Relaxed point defects in CaGa2O4 (P21/c)

Each is one defect in a periodic cell, named by the atoms that it adds and removes. Nearby atoms may have rearranged, and its site needn't be the most stable one. Unless it was free, the lattice is the bulk crystal's, which may come from another functional.

Ag in place of one Ga atom (AgCa16Ga31O64, charge +3, atomic moments summing to 0.9 μB), loosely relaxed in r2SCAN:
112
Lattice="7.9661 -8.8084 -0.0104 -7.9661 -8.8084 0.0104 -7.0842 0 -10.5406" pbc="T T T"
O -3.273 -9.669 -10.389
O -11.132 -9.483 -10.173
O -4.929 -14.026 -10.06
O -13.62 -8.137 -10.049
O -5.482 -8.098 -10.021
O -5.097 -5.289 -10.041
O -5.889 -11.131 -9.895
O -5.693 -2.332 -9.949
Ga -1.576 -9.534 -9.472
Ga -4.889 -9.732 -9.357
Ga -9.312 -9.529 -9.298
Ga -9.127 -12.685 -9.203
Ga -12.979 -9.64 -9.241
Ca -7.211 -6.693 -9.161
Ga -9.114 -3.83 -9.222
Ca -7.298 -15.603 -9.087
Ga -5.756 -12.743 -9.03
Ga -5.731 -3.908 -9.018
Ca -3.565 -6.772 -8.927
Ca -11.52 -6.783 -8.832
O -7.479 -13.289 -8.613
O -7.469 -4.391 -8.569
O -1.462 -7.984 -8.478
O -1.44 -10.995 -8.391
O -9.337 -7.941 -8.406
O -2.226 -13.818 -8.336
O -9.359 -11.04 -8.323
O -2.256 -5.026 -8.314
O -4.319 -9.333 -7.66
O -12.29 -9.264 -7.604
O -5.56 -15.439 -7.513
O -5.554 -6.654 -7.499
O -5.128 -12.436 -7.298
O -5.095 -3.612 -7.296
O 0.824 -9.127 -7.193
O -7.139 -9.154 -7.094
Ga -0.815 -8.331 -6.756
Ca 0.487 -11.396 -6.653
Ca -3.164 -11.094 -6.718
Ga -8.722 -8.274 -6.655
Ga -5.536 -8.328 -6.666
Ca -3.15 -2.24 -6.681
Ga -1.735 -14.175 -6.576
Ca -7.437 -11.43 -6.648
Ga 2.378 -8.28 -6.647
Ga -1.76 -5.391 -6.567
Ga -5.017 -14.06 -6.4
Ga -5.031 -5.252 -6.405
O -0.523 -6.655 -6.058
O -3.365 -14.767 -5.956
O -8.456 -6.589 -5.992
O -3.383 -5.897 -5.881
O -1.298 -12.55 -5.784
O -1.273 -3.768 -5.794
O -9.722 -9.456 -5.668
O -1.727 -9.529 -5.71
O -5.323 -8.186 -4.854
O 2.537 -8.097 -4.843
O -5.847 -5.043 -4.758
O -5.812 -13.904 -4.737
O -3.748 -11.709 -4.576
O -6.605 -11.039 -4.505
O 1.374 -10.985 -4.544
O -3.706 -2.821 -4.537
Ga -2.09 -12.389 -4.118
Ga -2.07 -3.602 -4.14
Ga -5.358 -3.427 -3.972
Ga -5.377 -12.285 -3.94
Ga -1.586 -9.351 -3.903
Ga -9.495 -9.349 -3.859
Ga -6.328 -9.348 -3.853
Ca 0.358 -6.27 -3.921
Ca -3.897 -15.385 -3.813
Ga 1.598 -9.3 -3.829
Ca -3.984 -6.56 -3.801
Ca -7.636 -6.191 -3.848
O -7.923 -8.471 -3.45
O -0.029 -8.512 -3.382
O -1.956 -14.012 -3.22
O -2.005 -5.23 -3.242
O -1.472 -2.218 -3.051
O -1.587 -10.992 -3.009
O -2.821 -8.373 -2.885
O 5.2 -8.386 -2.846
O 2.26 -6.728 -2.274
O -4.903 -12.643 -2.177
O -5.758 -6.586 -2.185
O -4.817 -3.847 -2.236
O 2.22 -9.776 -2.137
O -5.758 -9.673 -2.082
O 0.4 -13.033 -1.951
O 0.39 -4.515 -1.971
Ca 4.493 -10.9 -1.763
Ca -3.58 -10.865 -1.669
Ga -1.294 -13.659 -1.503
Ga -1.357 -4.928 -1.527
Ca 0.174 -10.77 -1.435
Ca 0.147 -2.129 -1.391
Ga 1.993 -13.733 -1.325
Ga -2.123 -7.985 -1.255
Ga 2.046 -5.104 -1.324
Ag 3.048 -8.209 -1.182
Ga -5.813 -8.079 -1.185
Ga 5.951 -7.795 -1.238
O -0.839 -15.292 -0.783
O -2.175 -12.418 -0.47
O 6.507 -9.394 -0.472
O 4.405 -6.918 -0.526
O -1.471 -6.472 -0.546
O -2.008 -3.536 -0.501
O -1.437 -9.453 -0.405
O -3.965 -8.15 -0.332
